Relaxed structures: Bi(0001) on Mo2N(101) (anti-anatase structure)

The metal film is strained to fit the substrate, and the learned potential PET-MAD placed it. DFT then relaxed the substrate's upper half and the film's two nearest planes, with the rest of the film rigid.

The substrate's slab alone (84 Mo and 42 N atoms), relaxed in r2SCAN+rVV10:
126
Lattice="-8.1097 3.8392 0 -2.3066 -15.357 0 0 0 33.6912" pbc="T T F"
N -9.904 -9.421 5.5
N -4.94 -9.421 5.5
N -8.086 -5.582 5.5
N -3.122 -5.582 5.5
N -6.269 -1.743 5.5
N -1.305 -1.743 5.5
N -4.451 2.096 5.5
Mo -5.85 -11.338 5.693
Mo -8.996 -7.499 5.693
Mo -4.032 -7.499 5.693
Mo -7.178 -3.659 5.693
Mo -2.215 -3.659 5.693
Mo -5.361 0.18 5.693
Mo -0.397 0.18 5.693
N -7.533 -10.545 6.407
N -2.57 -10.545 6.407
N -5.716 -6.705 6.407
N -8.862 -2.866 6.407
N -3.898 -2.866 6.407
N -7.044 0.973 6.407
N -2.081 0.973 6.407
Mo -3.434 -12.487 6.519
Mo -6.58 -8.648 6.519
Mo -1.616 -8.648 6.519
Mo -4.762 -4.809 6.519
Mo -7.909 -0.969 6.519
Mo -2.945 -0.969 6.519
Mo -6.091 2.87 6.519
Mo -9.121 -9.79 7.386
Mo -4.157 -9.79 7.386
Mo -7.304 -5.95 7.386
Mo -2.34 -5.95 7.386
Mo -5.486 -2.111 7.386
Mo -0.522 -2.111 7.386
Mo -3.668 1.728 7.386
Mo -6.467 -11.05 8.244
Mo -9.613 -7.211 8.244
Mo -4.649 -7.211 8.244
Mo -7.795 -3.372 8.244
Mo -2.832 -3.372 8.244
Mo -5.978 0.467 8.244
Mo -1.014 0.467 8.244
Mo -3.943 -12.242 9.161
N -8.112 -10.272 9.241
N -3.148 -10.272 9.241
Mo -7.089 -8.403 9.161
Mo -2.126 -8.403 9.161
N -6.294 -6.433 9.241
N -1.331 -6.433 9.241
Mo -5.272 -4.564 9.161
N -4.476 -2.593 9.241
Mo -8.418 -0.725 9.161
Mo -3.454 -0.724 9.161
N -7.623 1.246 9.241
N -2.659 1.246 9.241
Mo -6.6 3.115 9.161
N -5.628 -11.435 10.17
Mo -9.771 -9.474 10.222
Mo -4.807 -9.474 10.222
N -8.774 -7.596 10.17
N -3.81 -7.596 10.17
Mo -7.953 -5.634 10.222
Mo -2.989 -5.634 10.222
N -6.956 -3.756 10.17
N -1.993 -3.756 10.17
Mo -6.135 -1.795 10.222
Mo -1.172 -1.795 10.222
N -5.139 0.083 10.17
N -0.175 0.083 10.17
Mo -4.318 2.044 10.222
Mo -8.619 -2.922 11.145
Mo -4.169 -14.459 11.167
Mo -7.296 -10.629 11.168
Mo -2.354 -10.625 11.16
Mo -5.454 -6.808 11.198
Mo -3.683 -2.982 11.19
Mo -6.792 0.888 11.18
Mo -7.701 -8.113 11.949
Mo -5.929 -4.269 11.945
Mo -4.577 -11.921 12.016
Mo -2.768 -8.079 11.983
Mo -0.938 -4.255 11.978
Mo -4.088 -0.416 12.012
Mo -7.242 3.392 11.954
Mo -2.236 -13.031 12.784
N -6.28 -11.17 12.948
N -9.401 -7.311 12.866
Mo -8.595 -5.304 12.92
N -7.586 -3.485 12.897
N -2.68 -3.499 12.943
Mo -1.818 -1.477 12.927
N -0.852 0.375 12.884
Mo -7.22 -12.992 13.031
N -4.458 -7.389 12.962
Mo -3.599 -5.366 12.953
Mo -6.705 -1.533 13.033
N -5.754 0.325 12.971
Mo -5.436 -9.219 13.081
Mo -7.925 -10.376 13.939
Mo -1.117 -6.619 13.916
Mo -2.861 -10.623 14.027
Mo -5.943 -6.433 13.989
Mo -7.358 1.048 13.987
Mo -4.527 -14 14.064
Mo -4.13 -2.714 14.183
Mo -8.231 -7.614 14.518
Mo -10.195 -11.544 14.56
Mo -6.652 -3.915 14.615
Mo -1.529 -3.903 14.569
Mo -3.443 -7.908 14.693
Mo -4.576 0.036 14.666
Mo -5.491 -11.554 14.78
N -4.744 -4.707 14.779
N -3.851 -12.407 15.384
Mo -8.951 -5.307 15.407
Mo -7.396 -1.585 15.426
Mo -5.561 2.372 15.437
Mo -2.024 -13.055 15.514
Mo -6.106 -9.186 15.531
Mo -1.784 -1.589 15.465
N -2.735 -9.389 15.713
Mo -3.241 -5.701 15.659
N -3.759 -1.451 15.669
N -7.637 2.259 15.717
N -8.071 -9.206 15.778
N -1.266 -5.501 15.82

The strained film alone (48 Bi atoms), relaxed in r2SCAN+rVV10:
48
Lattice="-8.1097 3.8392 0 -2.3066 -15.357 0 0 0 33.6912" pbc="T T F"
Bi -9.047 -3.594 17.118
Bi -9.672 -11.734 17.72
Bi -5.546 -6.056 17.684
Bi -1.462 -2.381 17.697
Bi -6.563 -1.636 17.689
Bi -1.795 -11.33 17.924
Bi -5.984 -10.027 18.057
Bi -3.243 1.276 18.072
Bi -2.928 -6.549 19.226
Bi -7.098 -4.073 19.363
Bi -7.294 -7.749 19.515
Bi -3.668 -1.33 19.476
Bi -2.938 -13.637 19.581
Bi -7.316 -12.209 19.681
Bi -7.868 0.119 19.733
Bi -3.478 -9.568 19.784
Bi -4.569 -11.876 22.301
Bi -8.623 -9.957 22.301
Bi -5.006 -7.557 22.301
Bi -9.061 -5.637 22.301
Bi -1.388 -5.158 22.301
Bi -5.443 -3.238 22.301
Bi -1.825 -0.838 22.301
Bi -5.88 1.081 22.301
Bi -2.011 -11.716 23.914
Bi -6.066 -9.797 23.914
Bi -2.448 -7.397 23.914
Bi -6.503 -5.478 23.914
Bi -2.885 -3.078 23.914
Bi -6.94 -1.158 23.914
Bi -3.322 1.241 23.914
Bi -7.377 3.161 23.914
Bi -3.071 -13.956 26.312
Bi -7.126 -12.036 26.312
Bi -3.508 -9.637 26.312
Bi -7.563 -7.717 26.312
Bi -3.946 -5.318 26.312
Bi -8 -3.398 26.312
Bi -4.383 -0.998 26.312
Bi -8.437 0.921 26.312
Bi -4.569 -11.876 27.925
Bi -8.623 -9.957 27.925
Bi -5.006 -7.557 27.925
Bi -9.061 -5.637 27.925
Bi -1.388 -5.158 27.925
Bi -5.443 -3.238 27.925
Bi -1.825 -0.838 27.925
Bi -5.88 1.081 27.925

The substrate's slab alone (84 Mo and 42 N atoms), relaxed in r2SCAN+rVV10:
126
Lattice="-8.1097 3.8392 0 -2.3066 -15.357 0 0 0 33.6912" pbc="T T F"
N -9.904 -9.421 5.5
N -4.94 -9.421 5.5
N -8.086 -5.582 5.5
N -3.122 -5.582 5.5
N -6.269 -1.743 5.5
N -1.305 -1.743 5.5
N -4.451 2.096 5.5
Mo -5.85 -11.338 5.693
Mo -8.996 -7.499 5.693
Mo -4.032 -7.499 5.693
Mo -7.178 -3.659 5.693
Mo -2.215 -3.659 5.693
Mo -5.361 0.18 5.693
Mo -0.397 0.18 5.693
N -7.533 -10.545 6.407
N -2.57 -10.545 6.407
N -5.716 -6.705 6.407
N -8.862 -2.866 6.407
N -3.898 -2.866 6.407
N -7.044 0.973 6.407
N -2.081 0.973 6.407
Mo -3.434 -12.487 6.519
Mo -6.58 -8.648 6.519
Mo -1.616 -8.648 6.519
Mo -4.762 -4.809 6.519
Mo -7.909 -0.969 6.519
Mo -2.945 -0.969 6.519
Mo -6.091 2.87 6.519
Mo -9.121 -9.79 7.386
Mo -4.157 -9.79 7.386
Mo -7.304 -5.95 7.386
Mo -2.34 -5.95 7.386
Mo -5.486 -2.111 7.386
Mo -0.522 -2.111 7.386
Mo -3.668 1.728 7.386
Mo -6.467 -11.05 8.244
Mo -9.613 -7.211 8.244
Mo -4.649 -7.211 8.244
Mo -7.795 -3.372 8.244
Mo -2.832 -3.372 8.244
Mo -5.978 0.467 8.244
Mo -1.014 0.467 8.244
Mo -3.943 -12.242 9.161
N -8.112 -10.272 9.241
N -3.148 -10.272 9.241
Mo -7.089 -8.403 9.161
Mo -2.126 -8.403 9.161
N -6.294 -6.433 9.241
N -1.331 -6.433 9.241
Mo -5.272 -4.564 9.161
N -4.476 -2.593 9.241
Mo -8.418 -0.725 9.161
Mo -3.454 -0.724 9.161
N -7.623 1.246 9.241
N -2.659 1.246 9.241
Mo -6.6 3.115 9.161
N -5.628 -11.435 10.17
Mo -9.771 -9.474 10.222
Mo -4.807 -9.474 10.222
N -8.774 -7.596 10.17
N -3.81 -7.596 10.17
Mo -7.953 -5.634 10.222
Mo -2.989 -5.634 10.222
N -6.956 -3.756 10.17
N -1.993 -3.756 10.17
Mo -6.135 -1.795 10.222
Mo -1.172 -1.795 10.222
N -5.139 0.083 10.17
N -0.175 0.083 10.17
Mo -4.318 2.044 10.222
Mo -4.151 -14.453 11.165
Mo -7.297 -10.613 11.165
Mo -2.334 -10.613 11.165
Mo -5.48 -6.774 11.165
Mo -8.626 -2.935 11.165
Mo -3.662 -2.935 11.165
Mo -6.808 0.904 11.165
Mo -9.538 -11.928 11.987
Mo -4.574 -11.928 11.987
Mo -7.72 -8.088 11.987
Mo -2.757 -8.088 11.987
Mo -5.903 -4.249 11.987
Mo -0.939 -4.249 11.987
Mo -4.085 -0.41 11.987
Mo -2.253 -13.032 12.934
N -6.284 -11.174 12.924
Mo -5.399 -9.193 12.934
N -9.43 -7.335 12.924
N -4.466 -7.335 12.924
Mo -8.545 -5.353 12.934
Mo -3.581 -5.353 12.934
N -7.613 -3.496 12.924
N -2.649 -3.496 12.924
Mo -6.728 -1.514 12.934
Mo -1.764 -1.514 12.934
N -5.795 0.343 12.924
N -0.831 0.343 12.924
Mo -4.91 2.325 12.934
Mo -7.817 -10.431 14.031
Mo -2.853 -10.431 14.031
Mo -5.999 -6.592 14.031
Mo -1.036 -6.592 14.031
Mo -4.182 -2.752 14.031
Mo -7.328 1.087 14.031
Mo -2.364 1.087 14.031
Mo -10.185 -11.564 14.633
Mo -5.222 -11.564 14.633
Mo -8.368 -7.725 14.633
Mo -3.404 -7.725 14.633
Mo -6.55 -3.885 14.633
Mo -1.587 -3.885 14.633
Mo -4.733 -0.046 14.633
Mo -2.652 -12.967 15.431
Mo -5.798 -9.127 15.431
Mo -8.944 -5.288 15.431
Mo -3.98 -5.288 15.431
Mo -7.126 -1.449 15.431
Mo -2.163 -1.449 15.431
Mo -5.309 2.39 15.431
N -4.563 -13.049 15.699
N -7.709 -9.21 15.699
N -2.745 -9.21 15.699
N -5.891 -5.371 15.699
N -0.928 -5.371 15.699
N -4.074 -1.532 15.699
N -7.22 2.308 15.699

The strained film alone (48 Bi atoms), relaxed in r2SCAN+rVV10:
48
Lattice="-8.1097 3.8392 0 -2.3066 -15.357 0 0 0 33.6912" pbc="T T F"
Bi -2.986 -11.658 17.518
Bi -7.041 -9.739 17.518
Bi -3.423 -7.339 17.518
Bi -7.478 -5.42 17.518
Bi -3.861 -3.02 17.518
Bi -7.915 -1.1 17.518
Bi -0.243 -0.62 17.518
Bi -4.298 1.299 17.518
Bi -4.064 -13.933 19.186
Bi -8.119 -12.014 19.186
Bi -4.501 -9.614 19.186
Bi -8.556 -7.694 19.186
Bi -4.938 -5.295 19.186
Bi -8.993 -3.376 19.186
Bi -1.321 -2.895 19.186
Bi -5.376 -0.976 19.186
Bi -5.606 -11.968 21.827
Bi -9.661 -10.048 21.827
Bi -1.988 -9.568 21.827
Bi -6.043 -7.649 21.827
Bi -2.425 -5.249 21.827
Bi -6.48 -3.33 21.827
Bi -2.862 -0.93 21.827
Bi -6.917 0.99 21.827
Bi -3.049 -11.808 23.44
Bi -7.103 -9.888 23.44
Bi -3.486 -7.489 23.44
Bi -7.54 -5.569 23.44
Bi -3.923 -3.17 23.44
Bi -7.978 -1.25 23.44
Bi -0.305 -0.77 23.44
Bi -4.36 1.15 23.44
Bi -4.109 -14.047 25.838
Bi -8.164 -12.128 25.838
Bi -4.546 -9.728 25.838
Bi -8.601 -7.809 25.838
Bi -4.983 -5.409 25.838
Bi -9.038 -3.49 25.838
Bi -1.365 -3.01 25.838
Bi -5.42 -1.09 25.838
Bi -5.606 -11.968 27.451
Bi -9.661 -10.048 27.451
Bi -1.988 -9.568 27.451
Bi -6.043 -7.649 27.451
Bi -2.425 -5.249 27.451
Bi -6.48 -3.33 27.451
Bi -2.862 -0.93 27.451
Bi -6.917 0.99 27.451
